Relaxed structures from a DFT study of Ti substituting for Ni at the (110) twin boundary in MnP-type NiSi

They can include metastable forms and reference structures, such as a clean host or a free molecule. Learned potentials proposed many of the starting structures, and made any amorphous part.

A slab (Ni71Si72Ti), relaxed in r2SCAN with the first 24 atoms held:
144
Lattice="5.5689 6.1081 0 -5.5689 6.1081 0 0 0 37.12" pbc="T T F"
Si -1.821 2.359 17.306
Si -1.821 8.467 17.306
Ni 0.339 1.717 17.931
Ni -2.386 4.613 17.909
Ni 3.183 4.613 17.909
Ni 0.339 7.825 17.931
Si 1.032 3.9 18.268
Si 1.032 10.008 18.268
Si -3.737 6.305 18.835
Si 1.832 6.305 18.835
Ni -0.304 5.476 19.248
Ni -3.089 8.527 19.225
Ni 2.48 8.527 19.225
Ni -0.304 11.584 19.248
Si -0.96 3.261 19.644
Si -0.96 9.369 19.644
Si -1.754 6.962 20.218
Si 3.815 6.962 20.218
Ni -2.452 4.786 20.535
Ni 3.117 4.786 20.535
Ni 0.395 1.574 20.56
Ni 0.395 7.682 20.56
Si -4.607 5.432 21.175
Si 0.962 5.431 21.175
Si -1.677 5.714 6.489
Si 3.892 5.714 6.489
Ni 0.268 0.665 6.888
Ni -2.466 3.627 6.942
Ni 3.103 3.627 6.943
Ni 0.268 6.774 6.888
Si 0.972 2.783 7.088
Si 0.972 8.891 7.089
Si -3.853 5.219 7.542
Si 1.716 5.219 7.542
Ni -3.098 7.356 8.021
Ni 2.472 7.356 8.021
Ni -0.346 4.448 8.071
Ni -0.346 10.557 8.071
Si -0.967 6.74 8.69
Si 4.602 6.74 8.69
Si -1.859 2.969 8.978
Si -1.859 9.077 8.978
Ni 0.361 2.3 9.463
Ni -2.452 5.244 9.476
Ni 3.117 5.244 9.476
Ni 0.361 8.408 9.463
Si 0.935 4.535 9.973
Si 0.935 10.643 9.973
Si -3.681 6.992 10.336
Si 1.888 6.992 10.336
Ni 2.45 3.129 10.918
Ni -0.332 6.24 10.872
Ni 5.237 6.24 10.871
Ni 2.45 9.237 10.917
Si -0.926 2.394 11.378
Si -0.926 8.502 11.378
Si -1.857 4.843 11.763
Si 3.712 4.843 11.763
Ni 0.348 10.212 12.25
Ni 0.348 4.104 12.251
Ni -2.438 7.094 12.316
Ni 3.131 7.094 12.316
Si -4.627 6.369 12.77
Si 0.942 6.369 12.77
Si 1.857 2.697 13.176
Si 1.857 8.805 13.176
Ni -0.329 1.974 13.664
Ni -3.115 4.958 13.698
Ni 2.454 4.958 13.698
Ni -0.329 8.082 13.664
Si -0.923 4.232 14.151
Si -0.923 10.34 14.15
Si -1.835 6.657 14.596
Si 3.735 6.657 14.596
Ni -5.215 5.936 15.036
Ni 0.354 5.936 15.037
Ni -2.43 2.811 15.075
Ni -2.43 8.919 15.075
Si 0.942 2.056 15.607
Si 0.942 8.164 15.608
Si -3.677 4.532 15.966
Si 1.892 4.532 15.966
Ni -0.319 3.79 16.379
Ni -0.319 9.899 16.379
Ni -3.121 6.759 16.513
Ni 2.448 6.759 16.512
Si -0.886 6.076 16.999
Si 4.683 6.076 16.999
Si 1.902 3.035 21.475
Si 1.888 9.148 21.454
Ni -0.335 3.722 21.967
Ni -0.351 9.838 21.952
Ni -3.105 6.861 22.117
Ni 2.464 6.861 22.1
Si -0.885 1.485 22.502
Si -0.898 7.603 22.506
Si -1.846 5.125 22.869
Si 3.72 5.13 22.88
Ni -2.432 2.899 23.399
Ni -5.208 5.886 23.418
Ni 0.345 5.879 23.413
Ni -2.432 9.013 23.441
Si 0.952 9.726 23.846
Si 0.977 3.635 23.875
Si 1.846 7.312 24.321
Si -3.678 7.304 24.373
Ni -0.305 1.939 24.742
Ni -0.358 8.045 24.745
Ni -3.117 5.043 24.808
Ni 2.455 5.067 24.823
Si -0.918 5.822 25.348
Si 4.612 5.8 25.294
Si -1.797 3.351 25.605
Si -1.876 9.444 25.739
Ni 0.402 4.13 26.138
Ni 0.309 10.186 26.082
Ni 3.105 7.196 26.218
Ni -2.422 7.196 26.32
Si 0.916 7.92 26.646
Si 0.924 1.89 26.736
Si -3.878 5.577 27.019
Si 1.942 5.473 27.294
Ni 2.401 9.476 27.401
Ni -0.261 6.184 27.636
Ni 5.15 6.291 27.553
Ni 2.508 3.245 27.724
Si -1.01 3.998 27.939
Si -0.825 10.105 28.112
Si 3.592 7.816 28.411
Si -1.651 7.686 28.597
Ni -2.495 5.577 28.725
Ni 0.504 8.371 28.83
Ni 0.177 2.277 28.945
Si -4.707 6.095 29.539
Ti 3.502 5.569 29.634
Si 0.926 6.184 29.67
Si -3.341 3.85 29.824
Si 1.576 3.796 29.923
Ni -0.573 4.536 30.04
Ni -3.287 7.75 30.035
Ni 2.35 7.759 30.305
Ni 0.057 10.259 30.308
Si -1.816 9.229 30.701
Si -1.295 2.567 30.817

A slab (Ni71Si72Ti), relaxed in r2SCAN with the first 24 atoms held:
144
Lattice="5.5689 6.1081 0 -5.5689 6.1081 0 0 0 37.12" pbc="T T F"
Si -1.821 2.359 17.306
Si -1.821 8.467 17.306
Ni 0.339 1.717 17.931
Ni -2.386 4.613 17.909
Ni 3.183 4.613 17.909
Ni 0.339 7.825 17.931
Si 1.032 3.9 18.268
Si 1.032 10.008 18.268
Si -3.737 6.305 18.835
Si 1.832 6.305 18.835
Ni -0.304 5.476 19.248
Ni -3.089 8.527 19.225
Ni 2.48 8.527 19.225
Ni -0.304 11.584 19.248
Si -0.96 3.261 19.644
Si -0.96 9.369 19.644
Si -1.754 6.962 20.218
Si 3.815 6.962 20.218
Ni -2.452 4.786 20.535
Ni 3.117 4.786 20.535
Ni 0.395 1.574 20.56
Ni 0.395 7.682 20.56
Si -4.607 5.432 21.175
Si 0.962 5.431 21.175
Si 4.318 5.391 6.224
Si -1.708 5.837 6.513
Ti -1.754 8.994 6.576
Ni 0.315 0.769 6.908
Ni -2.515 3.728 6.938
Ni 0.328 6.76 6.862
Si 0.929 8.922 7.014
Si 1.177 2.867 7.111
Si 1.962 5.212 7.379
Si -3.914 5.243 7.612
Ni -0.273 4.466 7.986
Ni -3.067 7.339 8.094
Ni 2.424 7.431 8.086
Ni -0.389 10.518 8.196
Si 4.536 6.715 8.598
Si -0.896 6.722 8.68
Si -1.816 2.996 8.929
Si -1.914 9.103 9.103
Ni 0.368 2.278 9.37
Ni -2.426 5.245 9.478
Ni 3.1 5.262 9.514
Ni 0.332 8.421 9.487
Si 0.934 4.529 9.93
Si 0.964 10.639 10.015
Si 1.869 7.008 10.335
Si -3.69 6.988 10.359
Ni 5.234 6.24 10.836
Ni -0.324 6.239 10.866
Ni 2.481 9.238 10.898
Ni 2.415 3.14 10.962
Si -0.889 2.394 11.332
Si -0.933 8.496 11.405
Si -1.847 4.845 11.765
Si 3.718 4.847 11.786
Ni 0.349 4.112 12.248
Ni -2.445 7.094 12.333
Ni 3.143 7.1 12.282
Ni 0.35 10.21 12.266
Si -4.638 6.362 12.757
Si 0.947 6.378 12.767
Si 1.845 2.702 13.193
Si 1.873 8.804 13.167
Ni -0.33 1.971 13.648
Ni -3.115 4.959 13.698
Ni 2.452 4.968 13.708
Ni -0.324 8.085 13.678
Si -0.922 4.232 14.147
Si -0.931 10.343 14.158
Si -1.833 6.656 14.604
Si 3.733 6.667 14.586
Ni -5.217 5.936 15.035
Ni 0.354 5.939 15.036
Ni -2.426 2.814 15.075
Ni -2.434 8.917 15.079
Si 0.933 2.054 15.605
Si 0.948 8.165 15.611
Si -3.676 4.534 15.965
Si 1.888 4.532 15.968
Ni -0.32 3.794 16.38
Ni -0.318 9.899 16.377
Ni -3.125 6.76 16.515
Ni 2.451 6.758 16.51
Si -0.887 6.078 17
Si 4.684 6.075 16.999
Si 1.897 3.034 21.468
Si 1.897 9.143 21.468
Ni -0.342 3.723 21.957
Ni -0.342 9.832 21.956
Ni -3.105 6.86 22.112
Ni 2.464 6.86 22.111
Si -0.891 1.495 22.507
Si -0.892 7.603 22.506
Si -1.838 5.129 22.864
Si 3.731 5.129 22.864
Ni -2.436 2.901 23.431
Ni -5.216 5.883 23.407
Ni 0.353 5.883 23.407
Ni -2.435 9.009 23.431
Si 0.954 3.627 23.864
Si 0.953 9.736 23.863
Si -3.718 7.315 24.341
Si 1.851 7.315 24.341
Ni -0.333 1.935 24.758
Ni -3.113 5.061 24.791
Ni 2.456 5.061 24.792
Ni -0.333 8.043 24.758
Si -0.926 5.798 25.323
Si 4.642 5.798 25.323
Si -1.86 3.339 25.685
Si -1.86 9.447 25.685
Ni 0.35 4.075 26.117
Ni 0.35 10.184 26.116
Ni -2.435 7.198 26.231
Ni 3.133 7.199 26.231
Si 0.909 1.816 26.721
Si 0.909 7.924 26.721
Si -3.727 5.486 27.081
Si 1.842 5.486 27.081
Ni 2.44 3.238 27.599
Ni -0.316 6.19 27.611
Ni 5.253 6.191 27.611
Ni 2.439 9.346 27.599
Si -0.971 3.975 27.994
Si -0.97 10.083 27.993
Si -1.795 7.627 28.52
Si 3.774 7.627 28.52
Ni 0.311 2.348 28.91
Ni -2.43 5.445 28.911
Ni 3.139 5.444 28.911
Ni 0.311 8.456 28.911
Si -4.502 6.295 29.512
Si 1.068 6.295 29.511
Si 1.75 3.904 29.874
Si 1.75 10.012 29.875
Ni -0.297 4.686 30.008
Ni -0.297 10.793 30.007
Ni -3.199 7.904 30.16
Ni 2.37 7.904 30.16
Si -1.51 3.045 30.623
Si -1.511 9.154 30.623

A slab (Ni71Si72Ti), relaxed in r2SCAN with the first 24 atoms held:
144
Lattice="5.5689 6.1081 0 -5.5689 6.1081 0 0 0 37.12" pbc="T T F"
Si -1.821 2.359 17.306
Si -1.821 8.467 17.306
Ni 0.339 1.717 17.931
Ni -2.386 4.613 17.909
Ni 3.183 4.613 17.909
Ni 0.339 7.825 17.931
Si 1.032 3.9 18.268
Si 1.032 10.008 18.268
Si -3.737 6.305 18.835
Si 1.832 6.305 18.835
Ni -0.304 5.476 19.248
Ni -3.089 8.527 19.225
Ni 2.48 8.527 19.225
Ni -0.304 11.584 19.248
Si -0.96 3.261 19.644
Si -0.96 9.369 19.644
Si -1.754 6.962 20.218
Si 3.815 6.962 20.218
Ni -2.452 4.786 20.535
Ni 3.117 4.786 20.535
Ni 0.395 1.574 20.56
Ni 0.395 7.682 20.56
Si -4.607 5.432 21.175
Si 0.962 5.431 21.175
Si -1.678 5.713 6.491
Si 3.891 5.713 6.49
Ni 0.268 0.663 6.888
Ni -2.466 3.625 6.942
Ni 3.103 3.625 6.942
Ni 0.268 6.772 6.888
Si 0.973 2.781 7.088
Si 0.972 8.889 7.088
Si -3.854 5.216 7.542
Si 1.715 5.216 7.542
Ni -3.096 7.353 8.02
Ni 2.472 7.353 8.02
Ni -0.346 4.446 8.07
Ni -0.347 10.554 8.071
Si -0.966 6.737 8.691
Si 4.603 6.737 8.691
Si -1.859 2.966 8.978
Si -1.859 9.075 8.978
Ni 0.361 2.298 9.463
Ni -2.452 5.242 9.475
Ni 3.117 5.242 9.475
Ni 0.361 8.406 9.463
Si 0.935 4.534 9.973
Si 0.935 10.642 9.973
Si -3.68 6.991 10.335
Si 1.889 6.991 10.335
Ni 2.45 3.128 10.918
Ni -0.332 6.239 10.872
Ni 5.237 6.239 10.872
Ni 2.45 9.236 10.918
Si -0.925 2.392 11.378
Si -0.926 8.501 11.378
Si -1.857 4.842 11.763
Si 3.712 4.842 11.763
Ni 0.348 4.102 12.251
Ni -2.438 7.093 12.316
Ni 3.132 7.093 12.316
Ni 0.348 10.21 12.251
Si -4.627 6.368 12.77
Si 0.942 6.368 12.77
Si 1.857 2.696 13.176
Si 1.857 8.804 13.176
Ni -0.328 1.973 13.665
Ni -3.115 4.957 13.697
Ni 2.454 4.957 13.698
Ni -0.329 8.081 13.664
Si -0.923 4.231 14.151
Si -0.923 10.339 14.151
Si -1.835 6.656 14.596
Si 3.734 6.656 14.596
Ni -5.215 5.935 15.037
Ni 0.353 5.936 15.037
Ni -2.43 2.81 15.075
Ni -2.43 8.918 15.075
Si 0.942 2.055 15.608
Si 0.942 8.163 15.607
Si -3.677 4.532 15.965
Si 1.892 4.532 15.966
Ni -0.319 3.79 16.38
Ni -0.319 9.899 16.38
Ni -3.122 6.758 16.514
Ni 2.447 6.758 16.513
Si -0.886 6.076 16.999
Si 4.683 6.076 17
Si 1.896 3.035 21.473
Si 1.898 9.145 21.473
Ni -0.342 3.726 21.961
Ni -0.341 9.835 21.955
Ni -3.109 6.865 22.119
Ni 2.461 6.864 22.095
Si -0.89 1.499 22.511
Si -0.904 7.612 22.503
Si -1.842 5.131 22.864
Si 3.738 5.14 22.856
Ni -2.433 2.904 23.445
Ni -5.206 5.895 23.409
Ni 0.341 5.88 23.39
Ni -2.437 9.025 23.44
Si 0.954 3.638 23.872
Si 0.954 9.755 23.87
Si 1.797 7.333 24.28
Si -3.718 7.331 24.356
Ni -0.32 1.949 24.77
Ni -3.098 5.077 24.797
Ni 2.458 5.077 24.779
Ni -0.351 8.064 24.751
Si -0.897 5.807 25.339
Si 4.659 5.809 25.319
Si -1.833 3.378 25.699
Si -1.862 9.474 25.701
Ni 3.113 7.223 26.093
Ni 0.356 10.221 26.126
Ni 0.37 4.071 26.158
Ni -2.41 7.219 26.224
Si 0.888 7.93 26.706
Si 0.92 1.842 26.786
Si -3.667 5.504 27.092
Si 1.883 5.502 27.075
Ni -0.275 6.164 27.642
Ni 2.409 9.378 27.557
Ni 2.467 3.238 27.651
Ni 5.321 6.206 27.664
Si -0.932 10.084 27.998
Si -0.89 3.867 28.079
Si 3.659 7.618 28.226
Si -1.769 7.592 28.502
Ni 3.17 5.466 28.945
Ni 0.355 8.452 28.947
Ni -2.362 5.38 28.954
Si -4.33 6.192 29.549
Si 1.144 6.35 29.546
Ti -0.172 2.114 29.852
Si 1.819 3.951 29.944
Si 1.668 9.983 29.982
Ni -0.353 10.899 30.006
Ni -0.241 4.707 30.052
Ni 2.602 7.945 30.082
Ni -3.182 7.953 30.124
Si -1.399 9.101 30.575
Si -1.873 3.635 31.049

A slab (Ni71Si72Ti), relaxed in r2SCAN with the first 24 atoms held:
144
Lattice="5.5689 6.1081 0 -5.5689 6.1081 0 0 0 37.12" pbc="T T F"
Si -1.821 2.359 17.306
Si -1.821 8.467 17.306
Ni 0.339 1.717 17.931
Ni -2.386 4.613 17.909
Ni 3.183 4.613 17.909
Ni 0.339 7.825 17.931
Si 1.032 3.9 18.268
Si 1.032 10.008 18.268
Si -3.737 6.305 18.835
Si 1.832 6.305 18.835
Ni -0.304 5.476 19.248
Ni -3.089 8.527 19.225
Ni 2.48 8.527 19.225
Ni -0.304 11.584 19.248
Si -0.96 3.261 19.644
Si -0.96 9.369 19.644
Si -1.754 6.962 20.218
Si 3.815 6.962 20.218
Ni -2.452 4.786 20.535
Ni 3.117 4.786 20.535
Ni 0.395 1.574 20.56
Ni 0.395 7.682 20.56
Si -4.607 5.432 21.175
Si 0.962 5.431 21.175
Si -1.678 5.716 6.49
Si 3.89 5.716 6.492
Ni 0.267 0.666 6.888
Ni -2.466 3.628 6.942
Ni 3.102 3.628 6.943
Ni 0.267 6.774 6.888
Si 0.972 2.784 7.089
Si 0.972 8.892 7.089
Si -3.855 5.219 7.542
Si 1.714 5.219 7.543
Ni -3.097 7.356 8.021
Ni 2.472 7.356 8.021
Ni -0.347 4.449 8.071
Ni -0.347 10.557 8.071
Si -0.967 6.74 8.691
Si 4.602 6.74 8.692
Si -1.86 2.969 8.978
Si -1.86 9.077 8.978
Ni 0.361 2.301 9.464
Ni -2.452 5.244 9.476
Ni 3.117 5.244 9.476
Ni 0.361 8.409 9.464
Si 0.935 4.536 9.973
Si 0.935 10.644 9.973
Si -3.681 6.993 10.336
Si 1.888 6.993 10.336
Ni 2.45 3.13 10.918
Ni -0.332 6.241 10.872
Ni 5.237 6.242 10.873
Ni 2.45 9.238 10.918
Si -0.926 2.395 11.378
Si -0.926 8.503 11.379
Si -1.857 4.844 11.763
Si 3.712 4.844 11.763
Ni 0.348 4.104 12.251
Ni -2.438 7.095 12.316
Ni 3.131 7.095 12.316
Ni 0.348 10.212 12.25
Si -4.627 6.37 12.77
Si 0.942 6.37 12.77
Si 1.856 2.697 13.177
Si 1.856 8.806 13.176
Ni -0.329 1.974 13.663
Ni -3.115 4.958 13.698
Ni 2.453 4.958 13.698
Ni -0.329 8.083 13.665
Si -0.923 4.232 14.152
Si -0.923 10.341 14.15
Si -1.835 6.658 14.597
Si 3.734 6.657 14.597
Ni -5.215 5.937 15.037
Ni 0.353 5.936 15.037
Ni -2.43 2.811 15.074
Ni -2.431 8.919 15.075
Si 0.941 2.057 15.607
Si 0.942 8.164 15.608
Si -3.678 4.532 15.966
Si 1.891 4.533 15.966
Ni -0.319 3.792 16.381
Ni -0.319 9.9 16.378
Ni -3.122 6.76 16.514
Ni 2.447 6.76 16.513
Si -0.886 6.076 17
Si 4.683 6.076 16.999
Si 1.893 3.037 21.465
Si 1.896 9.146 21.466
Ni -0.345 9.833 21.944
Ni -0.337 3.719 21.97
Ni -3.099 6.859 22.113
Ni 2.46 6.867 22.114
Si -0.896 1.494 22.506
Si -0.888 7.609 22.514
Si -1.824 5.133 22.868
Si 3.721 5.129 22.852
Ni -2.434 2.903 23.433
Ni -5.214 5.887 23.399
Ni 0.352 5.892 23.413
Ni -2.434 9.022 23.416
Si 0.959 9.727 23.844
Si 0.942 3.636 23.893
Si -3.681 7.314 24.332
Si 1.845 7.323 24.354
Ni -0.34 1.944 24.749
Ni -3.099 5.057 24.772
Ni 2.432 5.069 24.796
Ni -0.328 8.044 24.781
Si 4.605 5.8 25.262
Si -0.908 5.791 25.36
Si -1.871 3.347 25.718
Si -1.848 9.464 25.668
Ni 0.362 10.214 26.062
Ni 0.314 4.062 26.226
Ni 3.104 7.196 26.249
Ni -2.385 7.214 26.264
Si 1.027 1.836 26.595
Si 0.865 7.981 26.786
Si -3.716 5.509 27.041
Si 1.756 5.538 27.082
Ni 5.291 6.266 27.439
Ni 2.49 3.312 27.587
Ni 2.399 9.415 27.632
Ni -0.368 6.282 27.738
Si -0.904 10.114 27.97
Si -0.977 4.097 28.189
Si 3.866 7.811 28.382
Ni 0.429 2.381 28.684
Ni 3.253 5.683 28.701
Si -1.978 7.717 28.694
Ni -2.551 5.519 28.963
Ni 0.273 8.416 29.073
Si -4.771 6.199 29.466
Si 1.141 6.293 29.6
Si 1.725 9.982 29.936
Si 2.512 4.104 29.996
Ni 2.592 7.945 30.144
Ni -0.519 10.612 30.102
Ni 0.243 4.305 30.155
Si -0.801 2.267 30.706
Ti -3.752 7.983 30.755
Si -1.327 8.641 30.877
